Relaxed structures from a DFT study of WOCl4 adsorbed on bare α-Al2O3(0001)

They can include metastable forms and reference structures, such as a clean host or a free molecule. Learned potentials proposed many of the starting structures, and made any amorphous part.

A slab (Al56Cl4O85W), relaxed in r2SCAN+rVV10 with the first 35 atoms held:
146
Lattice="12.5758 0 0 -6.2879 10.891 0 0 0 28" pbc="T T F"
Al 0.001 0 5
Al 8.085 1.556 5
Al 3.594 3.112 5
Al -0.897 4.668 5
Al 7.187 6.224 5
Al 2.696 7.78 5
Al -1.796 9.335 5
O 11.002 0.59 5.137
O 1.299 1.069 5.137
O 3.871 1.453 5.137
O 6.511 2.146 5.137
O 9.383 2.625 5.137
O -0.621 3.009 5.137
O 2.019 3.702 5.137
O 4.892 4.181 5.137
O 7.464 4.565 5.137
O -2.472 5.258 5.137
O 0.401 5.737 5.137
O 2.972 6.121 5.137
O 5.612 6.814 5.137
O -4.091 7.293 5.137
O -1.519 7.677 5.137
O 1.121 8.369 5.137
O 3.994 8.848 5.137
O 6.565 9.233 5.137
O -3.37 9.925 5.137
O -0.498 10.404 5.137
O 2.074 10.789 5.137
Al 5.391 1.038 6.002
Al 0.899 2.594 6.002
Al 8.984 4.149 6.002
Al 4.492 5.705 6.002
Al 0.001 7.261 6.002
Al -4.49 8.817 6.002
Al 3.594 10.373 6.002
Al 2.699 0.52 6.273
Al 10.776 2.078 6.286
Al 6.292 3.631 6.281
Al 1.795 5.188 6.286
Al -2.694 6.741 6.285
Al 5.389 8.294 6.285
Al 0.899 9.854 6.283
O 4.28 0.063 7.26
O 6.802 0.564 7.279
O 9.589 0.929 7.288
O -0.214 1.619 7.284
O 2.293 2.115 7.279
O 5.116 2.503 7.256
O 7.874 3.177 7.281
O 10.382 3.67 7.281
O 0.606 4.046 7.282
O 3.382 4.743 7.273
O 5.895 5.237 7.288
O 8.695 5.597 7.279
O -1.113 6.28 7.286
O 1.402 6.781 7.29
O 4.203 7.162 7.292
O 6.963 7.848 7.298
O -3.092 8.334 7.272
O -0.283 8.704 7.271
O 2.479 9.395 7.293
O 4.993 9.886 7.287
O -4.787 10.263 7.268
Al 3.606 3.133 8.144
Al -1.79 9.334 8.144
Al 6.288 10.885 8.12
Al 8.09 1.569 8.195
Al -0.908 4.662 8.186
Al 7.194 6.217 8.182
Al 2.691 7.775 8.193
Al 5.435 1.036 8.579
Al 0.896 2.614 8.603
Al 8.974 4.145 8.589
Al 4.497 5.719 8.596
Al -0.002 7.253 8.591
Al -4.5 8.791 8.612
Al 3.561 10.366 8.593
O 11.152 0.491 9.448
O 3.913 1.712 9.362
O 2.207 3.604 9.447
O -3.222 9.826 9.414
O -0.695 10.287 9.433
O 8.346 0.102 9.505
O 1.12 0.909 9.467
O 6.698 2.042 9.465
O 9.193 2.534 9.493
O -0.626 3.213 9.47
O 4.709 4.104 9.485
O 7.471 4.765 9.498
O -2.312 5.133 9.493
O 0.211 5.632 9.494
O 2.986 6.33 9.5
O 5.785 6.718 9.504
O 8.291 7.167 9.459
O -1.527 7.876 9.461
O 1.284 8.254 9.495
O 3.813 8.767 9.51
O 6.602 9.466 9.551
Al 2.807 0.598 10.201
Al 10.759 2.092 10.483
Al 6.267 3.605 10.498
Al 1.784 5.161 10.495
Al -2.708 6.739 10.46
Al 5.419 8.296 10.53
Al 0.844 9.869 10.5
Al 12.466 0.035 10.644
Al 3.58 3.109 10.734
Al -1.847 9.324 10.71
Al 8.019 1.534 10.799
Al -0.882 4.642 10.782
Al 7.178 6.23 10.761
Al 2.683 7.784 10.774
O -2.289 10.87 11.442
O 2.424 1.926 11.457
O 6.836 0.462 11.647
O 9.584 1.125 11.627
O -0.358 1.502 11.586
O 5.075 2.639 11.6
O 7.669 3.078 11.644
O -2.026 3.548 11.641
O 0.631 4.184 11.636
O 3.182 4.612 11.64
O 6.052 5.113 11.63
O -1.306 6.182 11.622
O 1.559 6.664 11.635
O -2.962 8.234 11.566
O -0.332 8.92 11.618
O 2.271 9.311 11.65
O 5.192 9.813 11.634
Al 8.97 4.15 11.742
O 8.693 5.821 11.655
O 4.212 7.37 11.651
O 6.824 7.765 11.663
Al 4.474 5.698 11.765
Al -0.018 7.265 11.766
Al 3.585 10.361 11.805
Al 5.24 0.995 12.072
Al 0.931 2.548 12.055
Al -4.4 8.475 12.433
O -4.696 10.32 12.61
O 1.253 1.885 13.82
W 1.612 0.234 14.234
Cl 4.119 0.674 14.211
Cl -4.099 8.447 14.622
Cl 5.759 10.546 14.715
Cl 2.051 0.291 16.484

A slab (Al56Cl4O85W), relaxed in r2SCAN+rVV10 with the first 35 atoms held:
146
Lattice="12.5758 0 0 -6.2879 10.891 0 0 0 28" pbc="T T F"
Al 0.001 0 5
Al 8.085 1.556 5
Al 3.594 3.112 5
Al -0.897 4.668 5
Al 7.187 6.224 5
Al 2.696 7.78 5
Al -1.796 9.335 5
O 11.002 0.59 5.137
O 1.299 1.069 5.137
O 3.871 1.453 5.137
O 6.511 2.146 5.137
O 9.383 2.625 5.137
O -0.621 3.009 5.137
O 2.019 3.702 5.137
O 4.892 4.181 5.137
O 7.464 4.565 5.137
O -2.472 5.258 5.137
O 0.401 5.737 5.137
O 2.972 6.121 5.137
O 5.612 6.814 5.137
O -4.091 7.293 5.137
O -1.519 7.677 5.137
O 1.121 8.369 5.137
O 3.994 8.848 5.137
O 6.565 9.233 5.137
O -3.37 9.925 5.137
O -0.498 10.404 5.137
O 2.074 10.789 5.137
Al 5.391 1.038 6.002
Al 0.899 2.594 6.002
Al 8.984 4.149 6.002
Al 4.492 5.705 6.002
Al 0.001 7.261 6.002
Al -4.49 8.817 6.002
Al 3.594 10.373 6.002
Al 2.697 0.52 6.285
Al 10.78 2.074 6.283
Al 6.288 3.625 6.286
Al 1.798 5.184 6.286
Al -2.69 6.743 6.285
Al 5.389 8.3 6.273
Al 0.898 9.856 6.281
O 4.282 0.064 7.279
O 6.788 0.563 7.281
O 9.587 0.941 7.28
O -0.209 1.626 7.271
O 2.306 2.119 7.286
O 5.107 2.488 7.281
O 7.877 3.172 7.289
O 10.389 3.673 7.293
O 0.615 4.047 7.291
O 3.381 4.725 7.283
O 5.894 5.228 7.284
O 8.706 5.604 7.287
O -1.116 6.281 7.292
O 1.39 6.78 7.274
O 4.21 7.151 7.28
O 6.981 7.837 7.269
O -3.09 8.329 7.298
O -0.294 8.71 7.288
O 2.463 9.402 7.257
O 4.994 9.898 7.26
O -4.771 10.269 7.272
Al 0 0.006 8.144
Al 7.194 6.226 8.12
Al 2.672 7.78 8.144
Al 8.073 1.553 8.195
Al 3.605 3.106 8.186
Al -0.89 4.666 8.193
Al -1.793 9.345 8.182
Al 5.399 1.031 8.589
Al 0.908 2.594 8.591
Al 9.007 4.124 8.593
Al 4.477 5.691 8.604
Al -0.012 7.258 8.596
Al -4.463 8.822 8.612
Al 3.574 10.412 8.579
O 11.203 0.478 9.433
O 7.475 4.744 9.448
O 2.964 6.332 9.447
O 3.75 8.756 9.363
O 6.578 9.411 9.414
O 8.359 0.111 9.466
O 1.132 0.963 9.461
O 3.899 1.654 9.493
O 6.686 2.026 9.493
O 9.215 2.509 9.506
O -0.602 3.208 9.495
O 2.206 3.59 9.494
O 4.72 4.074 9.47
O -2.31 5.141 9.51
O 0.214 5.644 9.5
O 5.841 6.738 9.467
O -1.522 7.874 9.504
O 1.28 8.249 9.485
O -3.164 9.82 9.46
O -0.673 10.311 9.498
O 8.266 7.208 9.551
Al 5.268 8.355 10.201
Al 2.707 0.507 10.461
Al 10.796 2.019 10.5
Al 6.285 3.603 10.483
Al 1.828 5.187 10.496
Al -2.705 6.768 10.53
Al 0.934 9.848 10.498
Al 7.213 6.11 10.644
Al 2.706 7.769 10.735
Al -6.25 10.852 10.71
Al 8.139 1.51 10.799
Al 3.61 3.138 10.782
Al -0.893 4.654 10.774
Al -1.796 9.324 10.761
O 5.208 9.696 11.442
O 4.309 7.359 11.457
O 6.977 0.434 11.644
O 9.659 1.02 11.647
O -0.37 1.475 11.618
O 2.489 2 11.622
O 5.129 2.694 11.641
O 7.711 3.069 11.627
O 0.638 4.24 11.635
O 3.25 4.677 11.637
O 6.068 5.161 11.586
O 8.671 5.812 11.634
O 1.605 6.672 11.64
O -0.265 8.907 11.63
O 2.366 9.298 11.601
O -4.749 10.431 11.566
Al 5.398 1.024 11.741
O -2.009 3.533 11.65
O -1.299 6.186 11.651
O -2.947 8.249 11.662
O -2.2 10.84 11.656
Al 0.907 2.574 11.766
Al 8.999 4.147 11.804
Al 0.017 7.248 11.765
Al 4.517 5.755 12.055
Al 3.708 10.263 12.071
Al -4.236 9.065 12.433
O 6.89 7.884 12.609
O 4.934 6.361 13.819
W 6.185 7.497 14.234
Cl 4.552 9.445 14.213
Cl -4.359 9.334 14.622
Cl 7.759 5.933 14.711
Cl 5.921 7.844 16.485

A slab (Al56Cl4O85W), relaxed in r2SCAN+rVV10 with the first 35 atoms held:
146
Lattice="12.5758 0 0 -6.2879 10.891 0 0 0 28" pbc="T T F"
Al 0.001 0 5
Al 8.085 1.556 5
Al 3.594 3.112 5
Al -0.897 4.668 5
Al 7.187 6.224 5
Al 2.696 7.78 5
Al -1.796 9.335 5
O 11.002 0.59 5.137
O 1.299 1.069 5.137
O 3.871 1.453 5.137
O 6.511 2.146 5.137
O 9.383 2.625 5.137
O -0.621 3.009 5.137
O 2.019 3.702 5.137
O 4.892 4.181 5.137
O 7.464 4.565 5.137
O -2.472 5.258 5.137
O 0.401 5.737 5.137
O 2.972 6.121 5.137
O 5.612 6.814 5.137
O -4.091 7.293 5.137
O -1.519 7.677 5.137
O 1.121 8.369 5.137
O 3.994 8.848 5.137
O 6.565 9.233 5.137
O -3.37 9.925 5.137
O -0.498 10.404 5.137
O 2.074 10.789 5.137
Al 5.391 1.038 6.002
Al 0.899 2.594 6.002
Al 8.984 4.149 6.002
Al 4.492 5.705 6.002
Al 0.001 7.261 6.002
Al -4.49 8.817 6.002
Al 3.594 10.373 6.002
Al 2.693 0.516 6.283
Al 10.781 2.073 6.283
Al 6.292 3.633 6.282
Al 1.792 5.192 6.284
Al -2.693 6.741 6.277
Al 5.387 8.298 6.284
Al 0.902 9.855 6.284
O 4.264 0.081 7.298
O 6.788 0.567 7.282
O 9.6 0.938 7.278
O -0.204 1.612 7.291
O 2.308 2.107 7.295
O 5.09 2.479 7.297
O 7.87 3.173 7.274
O 10.387 3.674 7.274
O 0.618 4.038 7.28
O 3.376 4.734 7.287
O 5.886 5.219 7.289
O 8.701 5.605 7.264
O -1.112 6.282 7.275
O 1.399 6.786 7.274
O 4.201 7.156 7.282
O 6.973 7.848 7.271
O -3.089 8.338 7.268
O -0.287 8.708 7.263
O 2.479 9.4 7.279
O 4.996 9.896 7.28
O -4.78 10.269 7.281
Al 3.585 3.124 8.123
Al -1.788 9.328 8.136
Al 8.092 1.558 8.171
Al -0.886 4.669 8.173
Al 7.193 6.237 8.163
Al 2.689 7.781 8.18
Al 6.289 10.878 8.182
Al 5.385 1.025 8.637
Al 0.868 2.581 8.617
Al 9.017 4.153 8.565
Al 4.486 5.73 8.624
Al -0.001 7.25 8.587
Al -4.505 8.803 8.585
Al 3.6 10.374 8.589
O 8.362 0.121 9.449
O 7.505 4.8 9.409
O 5.809 6.713 9.447
O -3.195 9.797 9.437
O -0.69 10.268 9.425
O 11.188 0.49 9.472
O 1.167 0.982 9.516
O 6.654 2.062 9.473
O 9.175 2.544 9.482
O -0.645 3.225 9.456
O 2.17 3.585 9.475
O 4.702 4.01 9.475
O -2.297 5.154 9.47
O 0.215 5.638 9.464
O 2.951 6.324 9.46
O 8.294 7.196 9.468
O -1.516 7.87 9.467
O 1.281 8.257 9.473
O 3.805 8.754 9.469
O 6.579 9.45 9.486
O 3.876 1.682 9.643
Al 6.375 3.72 10.275
Al 2.745 0.415 10.448
Al 0.91 9.862 10.405
Al 10.766 2.083 10.473
Al 1.784 5.219 10.5
Al -2.723 6.721 10.473
Al 5.373 8.287 10.497
Al 3.458 3.179 10.657
Al -0.907 4.676 10.745
Al -1.825 9.29 10.675
Al 0.008 0.028 10.765
Al 8.008 1.541 10.778
Al 7.134 6.229 10.769
Al 2.721 7.757 10.773
O 5.976 5.04 11.499
O 6.918 0.411 11.562
O 9.571 1.145 11.613
O -0.383 1.56 11.601
O 7.581 3.087 11.586
O -2.048 3.573 11.628
O 0.622 4.248 11.575
O 3.259 4.623 11.61
O 8.666 5.772 11.603
O -1.293 6.214 11.615
O 1.55 6.689 11.635
O 4.235 7.302 11.574
O 6.785 7.753 11.642
O -2.944 8.211 11.593
O -0.317 8.975 11.646
O 2.291 9.301 11.596
O 5.16 9.805 11.623
O -4.745 10.495 11.627
O -2.174 10.787 11.595
Al 8.928 4.113 11.799
Al 3.577 10.377 11.816
Al -0.014 7.298 11.86
Al -4.498 8.824 11.856
O 2.511 2.138 11.986
Al 0.756 2.675 12.194
Al 4.514 5.706 12.225
Al 5.58 0.037 12.572
O 4.93 1.754 13.17
W 3.295 1.823 13.828
O 2.891 0.233 14.179
Cl 4.564 5.626 14.348
Cl 0.96 2.756 14.377
Cl -0.361 10.075 14.505
Cl 3.763 2.658 15.858
